Relaxed structures from a DFT study of gaseous SnF4(NHMe2); name: (dimethylamine)tetrafluorotin

They can include metastable forms and fragments. An ion may have rearranged or come apart. Learned potentials proposed many of the starting structures.

The neutral form of SnF4(NHMe2) (2 C, 4 F, 7 H, 1 N and 1 Sn atoms, singlet), relaxed in ωB97X-D3(BJ):
15
pbc="F F F"
Sn 1.554 -0.145 -0.889
F 0.597 0.154 -2.522
F 1.766 1.283 0.373
F 3.303 -0.025 -1.619
F 1.669 -1.963 -0.299
C -1.271 0.971 -0.257
N -0.501 -0.27 -0.019
C -0.467 -0.64 1.414
H -1.308 1.17 -1.335
H -2.293 0.873 0.143
H -0.758 1.8 0.249
H -0.937 -1.028 -0.54
H 0.067 -1.592 1.527
H -1.49 -0.733 1.812
H 0.069 0.145 1.962

The cation of SnF4(NHMe2) (2 C, 4 F, 7 H, 1 N and 1 Sn atoms, charge +1, doublet), relaxed in ωB97X-D3(BJ):
15
pbc="F F F"
Sn -0.785 3 -1.631
F -1.429 4.076 -0.246
F 0.826 3.604 -2.357
F -0.356 1.329 -0.779
F -2.073 2.577 -2.914
C -0.737 -2.067 0.676
N 0.235 -1.019 0.57
C 1.575 -1.088 1.07
H -1.665 -1.651 1.109
H -0.992 -2.415 -0.344
H -0.355 -2.897 1.282
H -0.033 -0.168 0.053
H 1.681 -1.902 1.797
H 1.854 -0.113 1.502
H 2.255 -1.266 0.21

The anion of SnF4(NHMe2) (2 C, 4 F, 7 H, 1 N and 1 Sn atoms, charge -1, doublet), relaxed in ωB97X-D3(BJ):
15
pbc="F F F"
Sn 1.146 0.436 -1.597
F -0.623 0.274 -2.601
F 0.612 2.295 -1.02
F 2.553 0.437 -0.149
F 1.318 -1.593 -1.711
C -1.321 0.687 0.416
N -0.293 -0.29 0.046
C 0.369 -0.905 1.198
H -1.779 1.076 -0.502
H -2.091 0.232 1.069
H -0.842 1.527 0.937
H -0.703 -1.013 -0.539
H 1.098 -1.639 0.833
H -0.363 -1.393 1.871
H 0.919 -0.13 1.749

The neutral form of SnF3(NHMe2) (2 C, 3 F, 7 H, 1 N and 1 Sn atoms, doublet), relaxed in ωB97X-D3(BJ):
14
pbc="F F F"
Sn 1.215 -1.656 -0.312
F -0.634 -2.319 -0.14
F 2.229 -1.088 1.275
F 1.799 -0.794 -1.979
C -0.434 0.413 1.336
N 0.212 0.332 0.009
C -0.723 0.661 -1.087
H 0.313 0.204 2.112
H -0.874 1.411 1.496
H -1.226 -0.347 1.382
H 0.99 0.987 -0.015
H -0.181 0.632 -2.041
H -1.167 1.658 -0.936
H -1.519 -0.095 -1.101

The cation of SnF3(NHMe2) (2 C, 3 F, 7 H, 1 N and 1 Sn atoms, charge +1, singlet), relaxed in ωB97X-D3(BJ):
14
pbc="F F F"
Sn 1.744 -0.335 -0.423
F 1.918 -0.544 -2.269
F 2.377 -1.755 0.61
F 2.214 1.358 0.209
C -0.627 -0.216 1.38
N -0.346 -0.354 -0.088
C -1.003 0.718 -0.909
H -0.218 0.742 1.729
H -1.714 -0.234 1.542
H -0.156 -1.048 1.921
H -0.71 -1.258 -0.397
H -2.087 0.692 -0.735
H -0.603 1.693 -0.599
H -0.79 0.543 -1.973

The anion of SnF3(NHMe2) (2 C, 3 F, 7 H, 1 N and 1 Sn atoms, charge -1, singlet), relaxed in ωB97X-D3(BJ):
14
pbc="F F F"
Sn 1.818 -2.481 0.795
F 2.288 -1.914 -1.059
F -0.161 -2.477 0.435
F 1.808 -0.618 1.522
C -1.183 0.971 0.854
N -1.069 0.267 -0.415
C 0.05 0.767 -1.206
H -1.988 0.521 1.457
H -0.249 0.948 1.45
H -1.454 2.028 0.671
H -0.89 -0.715 -0.213
H 0.19 0.131 -2.093
H 1.008 0.775 -0.649
H -0.167 1.797 -1.549
